Relaxed structures from a DFT study of a vacancy of Ti in free-standing monolayer TiS3

They can include metastable forms and reference structures, such as a clean host or a free molecule. Learned potentials proposed many of the starting structures, and made any amorphous part.

A slab (S144Ti47, charge +1, net moment 1 μB), relaxed in r2SCAN+rVV10:
191
Lattice="20.407 0 0 0 20.027 0 0 0 22" pbc="T T F"
S 6.786 1.492 8.032
S 10.201 1.488 8.026
S 13.613 1.491 8.017
S 0.002 3.535 8.04
S 10.194 3.521 8.036
S 13.594 3.524 8.029
S 17.004 3.522 8.034
S 10.209 6.487 8.049
S 13.613 6.488 8.048
S 0.007 8.523 8.045
S 3.414 8.513 8.044
S 17.006 8.522 8.048
S 0.01 11.484 8.029
S 3.419 11.482 8.048
S 6.809 11.49 8.049
S 10.206 11.486 8.047
S 13.603 11.484 8.042
S 17.003 11.477 8.038
S 3.408 13.516 8.043
S 6.806 13.523 8.05
S 10.208 13.519 8.041
S 13.611 13.516 8.038
S 17.015 13.51 8.037
S 0.004 16.484 7.97
S 6.801 16.496 8.043
S 10.193 16.49 8.031
S 13.587 16.489 8.015
S 16.986 16.487 8.002
S 6.787 18.53 8.044
S 10.191 18.523 8.021
S 13.597 18.523 8.007
S 17.016 18.523 8.022
S 0.006 1.504 8.132
S 3.343 1.46 8.132
S 17.039 1.488 8.069
S 3.389 3.49 8.073
S 6.797 3.525 8.057
S 0.009 6.491 8.068
S 3.404 6.48 8.067
S 6.805 6.49 8.05
S 17.016 6.489 8.054
S 6.808 8.523 8.058
S 10.207 8.52 8.051
S 13.608 8.521 8.051
S 0.009 13.517 8.058
S 3.41 16.503 8.063
S 0.012 18.514 8.088
S 3.373 18.536 8.081
Ti 8.498 2.501 9.536
Ti 11.903 2.502 9.523
Ti 15.309 2.506 9.517
Ti 8.507 7.502 9.549
Ti 11.909 7.502 9.547
Ti 15.312 7.504 9.548
Ti 1.712 12.492 9.541
Ti 8.508 12.506 9.545
Ti 11.908 12.505 9.54
Ti 15.309 12.5 9.536
Ti 18.71 12.489 9.535
Ti 8.498 17.511 9.533
Ti 11.898 17.508 9.516
Ti 15.3 17.506 9.5
Ti 18.704 17.473 9.516
Ti 5.096 2.506 9.556
Ti 18.717 2.536 9.578
Ti 1.651 2.567 9.646
Ti 1.709 7.516 9.555
Ti 5.107 7.504 9.556
Ti 18.711 7.517 9.551
Ti 5.108 12.507 9.55
Ti 1.67 17.439 9.577
Ti 5.101 17.514 9.551
S 8.506 4.999 10.446
S 11.907 4.997 10.44
S 15.307 5.003 10.443
S 1.71 10.006 10.447
S 8.509 10.005 10.449
S 11.91 10.004 10.447
S 15.31 10.004 10.447
S 18.71 10.007 10.446
S 1.727 14.977 10.434
S 5.11 15.011 10.448
S 8.507 15.009 10.439
S 11.905 15.011 10.429
S 15.303 15.006 10.422
S 18.692 14.977 10.416
S 5.157 20.02 10.44
S 8.514 20.018 10.42
S 11.891 20.017 10.4
S 15.263 20.016 10.405
S 1.716 0 10.522
S 1.716 5.028 10.465
S 5.105 5.006 10.459
S 18.697 5.032 10.453
S 5.108 10.008 10.452
S 18.741 20.01 10.461
S 20.369 17.344 11.249
S 3.435 2.51 11.341
S 6.815 2.495 11.316
S 10.21 2.493 11.297
S 13.605 2.486 11.293
S 16.976 2.499 11.307
S 20.378 2.615 11.343
S 0.004 7.523 11.318
S 3.407 7.512 11.324
S 6.81 7.503 11.319
S 10.21 7.501 11.314
S 13.61 7.501 11.315
S 17.009 7.507 11.32
S 0.006 12.498 11.305
S 3.406 12.511 11.317
S 6.81 12.508 11.314
S 10.211 12.509 11.309
S 13.611 12.509 11.306
S 17.009 12.505 11.305
S 3.417 17.512 11.333
S 6.813 17.512 11.313
S 10.209 17.515 11.293
S 13.604 17.52 11.281
S 16.983 17.504 11.274
Ti 17.099 20.01 11.978
Ti 13.577 20.015 12.126
Ti 0.007 5.026 12.221
Ti 3.403 5.004 12.244
Ti 6.805 4.999 12.219
Ti 10.206 4.995 12.208
Ti 13.607 4.996 12.205
Ti 17.013 5.009 12.218
Ti 0.008 10.012 12.215
Ti 3.407 10.012 12.219
Ti 6.808 10.006 12.217
Ti 10.21 10.005 12.214
Ti 13.611 10.006 12.213
Ti 17.012 10.008 12.213
Ti 0.006 14.986 12.183
Ti 3.408 15.021 12.223
Ti 6.81 15.01 12.211
Ti 10.209 15.012 12.201
Ti 13.61 15.014 12.192
Ti 17.012 15.004 12.189
Ti 3.517 20.005 12.237
Ti 6.83 20.004 12.204
Ti 10.198 20.013 12.168
S 1.108 19.636 12.541
S 1.7 16.114 13.632
S 1.953 1.005 13.736
S 5.251 0.987 13.749
S 8.58 1.003 13.688
S 11.941 1 13.687
S 1.694 3.988 13.731
S 5.105 3.983 13.727
S 8.507 3.981 13.714
S 11.91 3.977 13.707
S 15.315 3.969 13.691
S 18.723 3.965 13.683
S 1.713 6.038 13.716
S 5.122 6.017 13.729
S 8.516 6.014 13.71
S 11.905 6.01 13.704
S 15.292 6.001 13.724
S 1.704 9.021 13.739
S 5.108 8.99 13.712
S 8.51 8.99 13.715
S 11.911 8.99 13.712
S 15.311 8.992 13.712
S 18.711 8.994 13.709
S 5.111 11.023 13.721
S 8.512 11.023 13.713
S 11.911 11.023 13.711
S 15.311 11.026 13.709
S 18.713 11.028 13.711
S 1.707 11.056 13.687
S 5.106 13.989 13.705
S 8.509 13.996 13.706
S 11.905 13.999 13.695
S 15.295 14.013 13.705
S 18.689 14.018 13.718
S 5.122 16.022 13.723
S 8.522 16.029 13.704
S 11.923 16.032 13.696
S 15.329 16.045 13.669
S 18.734 16.051 13.651
S 8.515 19 13.706
S 11.907 19.006 13.69
S 18.691 5.999 13.75
S 1.701 14.079 13.769
S 5.08 18.987 13.763
S 15.146 0.97 13.91
S 15.121 19.024 13.897
S 17.899 0.963 14.03
S 17.924 19.031 14.026

A slab (S144Ti47, charge +1, net moment 1 μB), relaxed in r2SCAN+rVV10:
191
Lattice="20.407 0 0 0 20.027 0 0 0 22" pbc="T T F"
S 6.78 1.514 8.045
S 16.968 3.517 8.048
S 20.39 3.528 7.991
S 0.002 8.52 8.04
S 0.006 11.484 8.03
S 16.995 11.478 8.042
S 17.013 13.512 8.048
S 3.396 16.5 8.045
S 16.964 16.49 8.028
S 20.388 16.485 7.954
S 6.798 18.499 8.018
S 13.599 18.527 8.045
S 17.003 18.527 8.047
S 0.01 1.497 8.123
S 3.348 1.473 8.131
S 10.196 1.485 8.057
S 13.612 1.476 8.061
S 17.02 1.481 8.061
S 3.387 3.505 8.082
S 6.792 3.544 8.081
S 10.193 3.518 8.06
S 13.588 3.509 8.06
S 0.007 6.488 8.081
S 3.404 6.488 8.069
S 6.805 6.494 8.059
S 10.207 6.487 8.06
S 13.609 6.482 8.059
S 17.013 6.49 8.056
S 3.413 8.521 8.054
S 6.806 8.526 8.069
S 10.204 8.52 8.062
S 13.6 8.516 8.057
S 16.996 8.524 8.053
S 3.419 11.483 8.05
S 6.811 11.484 8.063
S 10.206 11.49 8.058
S 13.599 11.486 8.055
S 0.006 13.517 8.07
S 3.406 13.516 8.054
S 6.807 13.516 8.052
S 10.209 13.523 8.056
S 13.61 13.519 8.05
S 6.81 16.467 8.055
S 10.198 16.495 8.052
S 13.582 16.494 8.053
S 3.353 18.532 8.086
S 10.199 18.529 8.05
S 20.4 18.516 8.102
Ti 18.692 2.526 9.55
Ti 1.708 12.486 9.545
Ti 15.306 12.501 9.548
Ti 18.704 12.483 9.542
Ti 5.101 17.485 9.528
Ti 8.507 17.505 9.548
Ti 15.3 17.511 9.542
Ti 18.686 17.48 9.529
Ti 5.091 2.518 9.566
Ti 8.504 2.508 9.558
Ti 11.906 2.494 9.556
Ti 15.311 2.488 9.559
Ti 1.629 2.593 9.62
Ti 1.705 7.523 9.557
Ti 5.106 7.508 9.564
Ti 8.508 7.504 9.561
Ti 11.908 7.5 9.558
Ti 15.306 7.502 9.555
Ti 18.703 7.52 9.553
Ti 5.108 12.505 9.556
Ti 8.51 12.507 9.556
Ti 11.909 12.507 9.555
Ti 1.633 17.42 9.574
Ti 11.903 17.515 9.551
S 5.199 20.013 10.332
S 18.684 5.038 10.45
S 1.721 14.969 10.44
S 15.302 15.005 10.446
S 18.683 14.967 10.429
S 8.473 20.021 10.439
S 11.87 20.02 10.443
S 15.274 20.007 10.445
S 1.717 5.042 10.466
S 5.099 5.003 10.472
S 8.504 5.002 10.461
S 11.904 4.997 10.456
S 15.303 4.996 10.457
S 1.707 10.005 10.452
S 5.106 10.009 10.46
S 8.508 10.007 10.46
S 11.908 10.005 10.457
S 15.306 10.001 10.454
S 18.705 10.004 10.45
S 5.107 15.011 10.451
S 8.51 15.012 10.453
S 11.906 15.014 10.452
S 18.683 20.02 10.483
S 1.63 20.02 10.577
S 20.359 17.313 11.245
S 6.801 2.496 11.332
S 10.199 2.494 11.326
S 13.604 2.492 11.324
S 17.011 2.491 11.327
S 20.363 2.668 11.281
S -0.002 7.526 11.32
S 3.403 7.514 11.332
S 6.806 7.505 11.33
S 10.208 7.503 11.328
S 13.608 7.5 11.324
S 17.004 7.505 11.323
S 0.003 12.488 11.309
S 3.402 12.51 11.323
S 6.808 12.511 11.323
S 10.21 12.51 11.324
S 13.61 12.507 11.319
S 17.006 12.498 11.312
S 3.407 17.516 11.314
S 6.804 17.518 11.314
S 10.2 17.522 11.321
S 13.603 17.517 11.316
S 17.004 17.498 11.306
S 3.379 2.493 11.374
Ti 3.663 0.02 11.994
Ti 17.075 19.977 12.149
Ti 10.226 0 12.22
Ti 13.624 0.002 12.207
Ti 6.807 5.01 12.232
Ti 10.208 5.002 12.225
Ti 13.605 4.995 12.223
Ti 16.999 5.002 12.225
Ti 20.396 5.043 12.213
Ti 0.001 10.01 12.22
Ti 3.403 10.015 12.227
Ti 6.807 10.011 12.227
Ti 10.209 10.007 12.225
Ti 13.609 10.005 12.222
Ti 17.007 10.004 12.22
Ti 3.404 15.013 12.227
Ti 6.81 15.011 12.218
Ti 10.213 15.014 12.22
Ti 13.613 15.015 12.217
Ti 17.009 14.996 12.212
Ti 20.402 14.968 12.192
Ti 6.869 20.024 12.225
Ti 3.402 5.025 12.251
S 1.238 19.609 12.671
S 1.696 16.105 13.634
S 5.031 1.015 13.694
S 8.511 1.013 13.731
S 11.943 1.007 13.73
S 15.434 0.983 13.718
S 1.677 4 13.721
S 5.1 4.002 13.743
S 8.499 3.989 13.726
S 11.893 3.98 13.722
S 15.289 3.977 13.723
S 18.694 3.961 13.682
S 1.718 6.037 13.734
S 5.122 6.035 13.734
S 8.516 6.021 13.727
S 11.912 6.014 13.724
S 15.305 6.011 13.722
S 1.699 9.02 13.743
S 5.103 8.996 13.723
S 8.505 8.994 13.725
S 11.906 8.989 13.722
S 15.307 8.989 13.722
S 18.706 8.979 13.705
S 5.107 11.029 13.727
S 8.511 11.027 13.723
S 11.912 11.023 13.723
S 15.311 11.022 13.718
S 18.71 11.012 13.729
S 1.702 11.055 13.695
S 5.108 13.992 13.71
S 8.503 13.999 13.719
S 11.9 13.997 13.714
S 15.29 13.995 13.715
S 18.684 13.975 13.709
S 5.113 16.024 13.728
S 8.516 16.031 13.716
S 11.924 16.03 13.722
S 15.335 16.029 13.712
S 18.74 16.01 13.692
S 5.017 19.004 13.669
S 8.473 19.003 13.727
S 11.848 19.004 13.708
S 15.172 19.005 13.732
S 18.705 5.996 13.758
S 1.704 14.072 13.778
S 0.602 1.033 13.877
S 18.817 0.869 14.046
S 18.332 18.974 13.98

A slab (S144Ti47, charge +2), relaxed in HSE06:
191
Lattice="20.373 0 0 0 20.0266 0 0 0 22" pbc="T T F"
S 3.434 16.433 7.988
S 20.309 16.492 8.042
S 3.474 18.46 8.035
S 16.937 18.548 8.049
S 6.735 1.514 8.134
S 10.144 1.49 8.138
S 13.546 1.5 8.133
S 16.934 1.517 8.111
S 10.125 3.514 8.134
S 13.525 3.524 8.138
S 6.79 6.479 8.137
S 10.187 6.482 8.138
S 13.583 6.493 8.137
S 16.981 6.506 8.136
S 3.389 8.487 8.122
S 6.777 8.501 8.141
S 10.17 8.504 8.13
S 13.569 8.515 8.13
S 16.968 8.528 8.143
S 20.365 8.514 8.135
S 3.421 11.449 8.099
S 0.009 11.477 8.098
S 6.823 11.454 8.103
S 10.215 11.474 8.109
S 13.601 11.49 8.113
S 16.989 11.503 8.102
S 0.028 13.499 8.099
S 3.425 13.47 8.092
S 6.814 13.476 8.098
S 10.203 13.497 8.105
S 13.597 13.513 8.103
S 17 13.525 8.109
S 6.84 16.437 8.065
S 10.202 16.484 8.095
S 13.564 16.498 8.1
S 16.931 16.521 8.068
S 0.056 18.512 8.056
S 6.841 18.461 8.066
S 10.195 18.509 8.105
S 13.561 18.522 8.091
S 3.327 1.445 8.246
S -0.001 1.492 8.25
S 3.3 3.469 8.177
S 6.712 3.534 8.172
S 16.909 3.542 8.175
S 20.273 3.514 8.245
S 0.004 6.492 8.155
S 3.396 6.465 8.165
Ti 1.76 17.38 9.453
Ti 5.157 17.413 9.528
Ti 18.599 17.589 9.506
Ti 18.544 2.442 9.64
Ti 8.464 2.507 9.627
Ti 11.845 2.505 9.619
Ti 15.216 2.506 9.626
Ti 1.696 7.517 9.626
Ti 5.094 7.496 9.626
Ti 8.487 7.495 9.62
Ti 11.878 7.504 9.617
Ti 15.269 7.515 9.619
Ti 18.663 7.525 9.626
Ti 1.722 12.472 9.573
Ti 5.122 12.466 9.581
Ti 8.515 12.478 9.59
Ti 11.902 12.498 9.594
Ti 15.291 12.513 9.59
Ti 18.69 12.504 9.584
Ti 8.523 17.468 9.583
Ti 11.883 17.502 9.593
Ti 15.245 17.522 9.575
Ti 5.07 2.508 9.659
Ti 1.649 2.559 9.698
S 1.745 14.95 10.445
S 5.203 19.967 10.366
S 18.528 0.024 10.458
S 8.464 4.983 10.529
S 11.86 4.995 10.52
S 15.258 5.01 10.531
S 1.708 10.003 10.507
S 5.102 9.99 10.508
S 8.497 9.989 10.508
S 11.89 10.003 10.506
S 15.283 10.019 10.505
S 18.678 10.025 10.506
S 5.132 14.974 10.46
S 8.52 14.989 10.481
S 11.9 15.01 10.487
S 15.294 15.029 10.477
S 18.707 15.047 10.474
S 1.684 19.861 10.547
S 8.447 20.002 10.489
S 11.826 20.018 10.493
S 15.182 20.021 10.473
S 1.687 5.02 10.573
S 5.059 4.972 10.555
S 18.654 5.035 10.568
S 0.037 17.308 11.209
S 0.021 12.514 11.344
S 3.418 12.496 11.342
S 6.812 12.488 11.347
S 16.996 12.536 11.345
S 3.424 17.445 11.274
S 6.803 17.477 11.331
S 16.985 17.539 11.315
S 6.754 2.464 11.402
S 10.149 2.485 11.386
S 13.546 2.502 11.387
S 16.932 2.498 11.413
S 3.395 7.508 11.39
S 6.786 7.486 11.384
S 10.18 7.494 11.38
S 13.571 7.509 11.379
S 16.962 7.527 11.385
S 20.366 7.551 11.388
S 10.204 12.499 11.356
S 13.598 12.518 11.354
S 10.187 17.506 11.358
S 13.58 17.517 11.351
S 3.312 2.404 11.458
S 20.296 2.761 11.508
Ti 3.664 19.908 11.97
Ti 16.933 0.003 12.184
Ti 3.435 14.974 12.226
Ti 6.826 14.974 12.236
Ti 13.6 15.016 12.247
Ti 16.995 15.032 12.232
S 0.598 19.083 12.151
Ti 13.557 0.004 12.256
Ti 6.78 4.997 12.298
Ti 10.17 4.999 12.285
Ti 13.551 5.015 12.284
Ti 3.381 5.055 12.335
Ti 16.933 5.062 12.307
Ti 0.003 10.041 12.269
Ti 3.405 10.018 12.272
Ti 6.802 9.997 12.27
Ti 10.195 10.001 12.269
Ti 13.585 10.018 12.267
Ti 16.976 10.039 12.267
Ti 0.037 14.954 12.251
Ti 10.213 14.992 12.251
Ti 6.855 19.972 12.269
Ti 10.189 20.008 12.265
Ti 20.338 5.159 12.361
S 0.264 1.548 13.158
S 1.741 16.09 13.634
S 4.971 0.917 13.677
S 5.097 8.992 13.746
S 15.29 9.02 13.749
S 1.71 11.089 13.704
S 18.681 11.066 13.743
S 5.122 13.961 13.702
S 8.511 13.979 13.734
S 11.912 13.996 13.734
S 15.306 14.013 13.715
S 18.682 14.027 13.736
S 5.123 15.982 13.725
S 8.508 16.001 13.723
S 11.908 16.018 13.735
S 15.321 16.036 13.73
S 18.738 16.051 13.697
S 4.996 18.916 13.668
S 11.832 19 13.742
S 15.178 19 13.708
S 8.457 0.975 13.762
S 11.865 0.997 13.758
S 15.319 0.986 13.765
S 5.063 3.992 13.787
S 8.467 3.983 13.776
S 11.859 3.993 13.77
S 15.243 4.012 13.771
S 18.623 4.091 13.81
S 5.111 6.015 13.806
S 8.479 6.006 13.773
S 11.856 6.016 13.768
S 15.231 6.036 13.788
S 1.734 6.142 13.788
S 18.623 6.113 13.828
S 8.497 8.991 13.756
S 11.897 9.002 13.754
S 18.678 9.045 13.756
S 1.697 9.07 13.799
S 5.105 11.013 13.763
S 8.495 11.013 13.75
S 11.885 11.024 13.75
S 15.278 11.042 13.752
S 1.743 14.068 13.797
S 8.459 18.973 13.761
S 18.423 19.078 13.81
S 1.649 4.121 13.86
S 18.803 1.014 14.012

A slab (S144Ti47), relaxed in HSE06:
191
Lattice="20.373 0 0 0 20.0266 0 0 0 22" pbc="T T F"
S 6.769 1.508 8.128
S 10.183 1.5 8.125
S 13.59 1.503 8.137
S 10.18 3.525 8.132
S 13.571 3.529 8.141
S 20.353 3.536 8.132
S 0.02 16.473 8.131
S 6.802 16.48 8.141
S 10.193 16.483 8.132
S 6.783 18.505 8.136
S 10.19 18.509 8.125
S 13.603 18.5 8.128
S 17.019 1.496 8.233
S 3.398 3.508 8.158
S 6.791 3.533 8.151
S 16.97 3.522 8.184
S 3.388 6.497 8.185
S 6.784 6.503 8.161
S 10.184 6.499 8.159
S 13.584 6.498 8.168
S 16.979 6.501 8.18
S 20.371 6.496 8.205
S 3.399 8.521 8.16
S 6.79 8.527 8.168
S 10.183 8.523 8.161
S 13.577 8.522 8.166
S 16.965 8.526 8.174
S 20.365 8.52 8.162
S 0.007 11.489 8.161
S 3.407 11.483 8.173
S 6.795 11.486 8.166
S 10.19 11.485 8.161
S 13.583 11.482 8.168
S 16.973 11.487 8.16
S 0.002 13.513 8.205
S 3.394 13.508 8.18
S 6.789 13.511 8.168
S 10.189 13.51 8.159
S 13.589 13.506 8.161
S 16.985 13.512 8.185
S 3.403 16.487 8.184
S 13.582 16.475 8.151
S 16.975 16.5 8.159
S 3.354 18.512 8.232
S 0.004 1.52 8.327
S 3.327 1.485 8.252
S 17.046 18.524 8.252
S 20.369 18.489 8.328
Ti 5.1 2.524 9.646
Ti 8.488 2.51 9.618
Ti 11.877 2.511 9.618
Ti 15.26 2.523 9.642
Ti 8.487 7.509 9.647
Ti 11.88 7.509 9.648
Ti 8.493 12.499 9.648
Ti 11.886 12.499 9.647
Ti 5.113 17.486 9.642
Ti 8.496 17.498 9.618
Ti 11.885 17.499 9.618
Ti 15.273 17.485 9.646
Ti 1.678 2.648 9.73
Ti 18.678 2.61 9.735
Ti 1.701 7.53 9.663
Ti 5.094 7.514 9.657
Ti 15.273 7.511 9.661
Ti 18.665 7.526 9.667
Ti 1.707 12.483 9.667
Ti 5.1 12.497 9.661
Ti 15.279 12.495 9.657
Ti 18.672 12.479 9.663
Ti 1.695 17.398 9.735
Ti 18.695 17.361 9.73
S 5.095 5.018 10.548
S 8.486 5.009 10.531
S 11.875 5.01 10.532
S 8.49 10.004 10.55
S 11.883 10.005 10.55
S 8.497 14.998 10.532
S 11.887 15 10.531
S 15.277 14.99 10.548
S 5.176 20.014 10.505
S 8.507 20.017 10.488
S 11.866 20.018 10.488
S 15.197 20.021 10.505
S 15.264 5.02 10.553
S 1.713 5.065 10.563
S 18.645 5.058 10.573
S 1.702 10.003 10.559
S 5.097 10.006 10.557
S 15.276 10.003 10.557
S 18.671 10.005 10.56
S 18.66 14.943 10.563
S 1.727 14.951 10.573
S 5.109 14.989 10.552
S 18.657 0.079 10.709
S 1.717 19.929 10.709
S 3.438 2.53 11.42
S 6.809 2.505 11.389
S 10.181 2.504 11.373
S 13.552 2.508 11.391
S 16.903 2.541 11.439
S 0.02 2.721 11.418
S 3.401 7.519 11.42
S 6.794 7.507 11.409
S 10.183 7.505 11.405
S 13.57 7.509 11.412
S 16.966 7.515 11.426
S 20.369 7.528 11.422
S 0.003 12.481 11.422
S 3.406 12.494 11.426
S 6.802 12.5 11.412
S 10.19 12.503 11.405
S 13.578 12.502 11.409
S 16.972 12.49 11.42
S 20.354 17.287 11.418
S 3.47 17.468 11.438
S 6.821 17.5 11.39
S 10.191 17.505 11.373
S 13.564 17.504 11.389
S 16.935 17.479 11.42
Ti 10.186 20.018 12.245
Ti 13.516 0.005 12.264
Ti 16.76 -0.001 12.314
Ti 3.402 5.015 12.327
Ti 6.793 5.005 12.296
Ti 10.178 5.003 12.287
Ti 13.564 5.01 12.299
Ti 16.954 5.013 12.334
Ti 20.368 5.047 12.33
Ti 0 10.004 12.32
Ti 3.4 10.006 12.319
Ti 6.795 10.004 12.31
Ti 10.186 10.004 12.306
Ti 13.578 10.005 12.311
Ti 16.973 10.003 12.319
Ti 0.004 14.962 12.33
Ti 3.419 14.996 12.333
Ti 6.809 14.999 12.299
Ti 10.194 15.006 12.287
Ti 13.58 15.004 12.296
Ti 16.971 14.993 12.327
Ti 3.613 20.01 12.314
Ti 6.857 20.004 12.265
S 19.014 0.554 12.742
S 1.359 19.455 12.742
S 8.574 1.002 13.746
S 11.799 19.007 13.746
S 5.31 0.993 13.813
S 11.886 1.003 13.764
S 15.242 1.01 13.843
S 18.656 3.938 13.756
S 1.687 3.997 13.804
S 5.091 3.99 13.793
S 8.48 3.987 13.78
S 11.862 3.986 13.777
S 15.244 4.001 13.806
S 1.722 6.032 13.81
S 5.119 6.015 13.801
S 8.496 6.012 13.78
S 11.869 6.011 13.786
S 15.248 6.026 13.8
S 1.698 9.012 13.824
S 5.099 8.988 13.797
S 8.491 8.992 13.796
S 11.88 8.992 13.794
S 15.272 8.996 13.806
S 18.671 8.971 13.781
S 1.702 11.037 13.781
S 5.101 11.013 13.805
S 8.493 11.017 13.794
S 11.881 11.017 13.796
S 15.273 11.02 13.797
S 18.675 10.997 13.824
S 5.125 13.983 13.8
S 8.504 13.998 13.786
S 11.877 13.997 13.78
S 15.254 13.993 13.801
S 18.651 13.976 13.81
S 5.129 16.007 13.806
S 8.511 16.022 13.776
S 11.893 16.022 13.78
S 15.282 16.018 13.793
S 18.686 16.011 13.804
S 1.716 16.071 13.756
S 5.131 19 13.843
S 8.487 19.006 13.764
S 15.063 19.016 13.813
S 2.037 0.945 13.859
S 18.652 5.964 13.875
S 1.72 14.045 13.875
S 18.336 19.064 13.858

A slab (S144Ti47, charge -1, net moment 1 μB), relaxed in r2SCAN+rVV10:
191
Lattice="20.407 0 0 0 20.027 0 0 0 22" pbc="T T F"
S 20.395 16.494 8.012
S 6.788 1.489 8.071
S 10.206 1.481 8.074
S 13.622 1.482 8.077
S 17.038 1.48 8.12
S 3.383 3.488 8.104
S 6.798 3.524 8.096
S 10.196 3.516 8.081
S 13.595 3.517 8.084
S 16.989 3.517 8.092
S 20.392 3.525 8.081
S 0.005 6.485 8.103
S 3.401 6.474 8.106
S 6.799 6.486 8.088
S 10.203 6.482 8.087
S 13.607 6.482 8.085
S 17.01 6.483 8.089
S 0 8.52 8.082
S 3.408 8.51 8.079
S 6.802 8.522 8.095
S 10.201 8.518 8.087
S 13.601 8.518 8.086
S 17 8.52 8.083
S 0.005 11.487 8.063
S 3.415 11.479 8.085
S 6.806 11.489 8.085
S 10.202 11.485 8.084
S 13.599 11.485 8.077
S 16.999 11.476 8.075
S 0.006 13.523 8.095
S 3.406 13.515 8.079
S 6.802 13.524 8.089
S 10.203 13.521 8.08
S 13.605 13.52 8.076
S 17.009 13.513 8.07
S 3.406 16.497 8.099
S 6.804 16.496 8.081
S 10.199 16.492 8.077
S 13.593 16.495 8.071
S 16.977 16.489 8.068
S 0.012 18.527 8.139
S 3.374 18.533 8.114
S 6.791 18.532 8.086
S 10.197 18.528 8.072
S 13.605 18.531 8.07
S 17.013 18.528 8.069
S 0.005 1.492 8.182
S 3.341 1.456 8.172
Ti 5.092 2.506 9.594
Ti 8.501 2.496 9.583
Ti 11.91 2.495 9.579
Ti 15.315 2.496 9.59
Ti 18.703 2.512 9.63
Ti 1.702 7.512 9.595
Ti 5.1 7.502 9.597
Ti 8.503 7.5 9.591
Ti 11.905 7.499 9.588
Ti 15.307 7.501 9.588
Ti 18.704 7.51 9.591
Ti 1.706 12.492 9.58
Ti 5.103 12.505 9.592
Ti 8.505 12.506 9.587
Ti 11.906 12.505 9.582
Ti 15.306 12.502 9.577
Ti 18.703 12.494 9.575
Ti 1.661 17.435 9.619
Ti 5.098 17.513 9.589
Ti 8.504 17.513 9.581
Ti 11.907 17.514 9.573
Ti 15.309 17.517 9.574
Ti 18.691 17.503 9.572
Ti 1.636 2.57 9.69
S 1.711 5.031 10.498
S 5.1 5.008 10.493
S 8.502 5 10.483
S 11.903 5.001 10.479
S 15.302 5.005 10.484
S 18.692 5.036 10.487
S 1.706 10.005 10.478
S 5.104 10.007 10.485
S 8.504 10.003 10.483
S 11.903 10.003 10.479
S 15.302 10.003 10.477
S 18.705 10.006 10.477
S 1.725 14.971 10.466
S 5.108 15.006 10.482
S 8.506 15.005 10.476
S 11.904 15.005 10.469
S 15.3 15.001 10.464
S 18.688 14.971 10.451
S 5.15 20.019 10.474
S 8.51 20.017 10.469
S 11.888 20.016 10.46
S 15.271 20.016 10.472
S 18.655 20.007 10.511
S 1.716 20.025 10.552
S 10.205 2.497 11.343
S 13.6 2.499 11.347
S 0.003 12.494 11.342
S 10.206 12.505 11.35
S 13.605 12.503 11.345
S 17.003 12.498 11.343
S 20.378 17.34 11.3
S 10.206 17.507 11.342
S 13.602 17.505 11.338
S 17.002 17.494 11.342
S 3.434 2.516 11.375
S 6.81 2.497 11.353
S 16.995 2.51 11.371
S 20.383 2.618 11.393
S 0 7.524 11.357
S 3.403 7.513 11.364
S 6.805 7.503 11.359
S 10.204 7.502 11.354
S 13.603 7.503 11.353
S 17.001 7.513 11.357
S 3.402 12.506 11.356
S 6.807 12.505 11.354
S 3.417 17.505 11.368
S 6.81 17.506 11.352
Ti 10.205 4.992 12.244
Ti 13.607 4.993 12.246
Ti 0.001 10.01 12.244
Ti 6.803 10.004 12.25
Ti 10.206 10.003 12.246
Ti 13.606 10.004 12.244
Ti 17.006 10.007 12.243
Ti 6.807 15.008 12.244
Ti 10.211 15.01 12.238
Ti 13.612 15.011 12.233
Ti 17.008 15.004 12.229
Ti 20.405 14.988 12.217
Ti 6.831 19.997 12.238
Ti 10.221 20.005 12.229
Ti 13.616 20.008 12.22
Ti 17.059 20.005 12.209
Ti 3.394 5 12.277
Ti 6.8 4.995 12.251
Ti 17.007 5.005 12.256
Ti 20.404 5.018 12.256
Ti 3.4 10.01 12.251
Ti 3.402 15.02 12.254
Ti 3.508 20.004 12.264
S 1.099 19.632 12.557
S 8.563 1.001 13.727
S 11.919 1 13.728
S 11.9 3.975 13.748
S 18.709 3.983 13.741
S 8.512 6.012 13.747
S 11.902 6.01 13.746
S 5.102 8.986 13.748
S 11.905 8.986 13.747
S 15.304 8.989 13.747
S 18.705 8.991 13.743
S 8.508 11.023 13.749
S 11.907 11.022 13.747
S 15.305 11.025 13.744
S 18.707 11.028 13.746
S 1.701 11.056 13.721
S 5.103 13.987 13.74
S 8.504 13.994 13.746
S 11.902 13.993 13.738
S 15.294 13.995 13.737
S 18.688 13.996 13.743
S 8.519 16.029 13.74
S 11.918 16.029 13.738
S 15.322 16.031 13.73
S 18.728 16.032 13.705
S 1.698 16.115 13.668
S 11.885 18.995 13.742
S 1.94 1.011 13.751
S 5.241 0.984 13.781
S 15.271 0.994 13.755
S 1.689 3.98 13.768
S 5.098 3.978 13.761
S 8.499 3.977 13.752
S 15.304 3.98 13.753
S 1.71 6.035 13.754
S 5.119 6.014 13.765
S 15.292 6.016 13.752
S 18.69 6.02 13.774
S 1.698 9.018 13.774
S 8.504 8.987 13.751
S 5.106 11.021 13.758
S 1.699 14.078 13.807
S 5.121 16.021 13.758
S 5.054 18.983 13.803
S 8.487 18.996 13.757
S 15.251 19 13.767
S 18.454 0.968 13.958
S 18.439 19.027 13.988
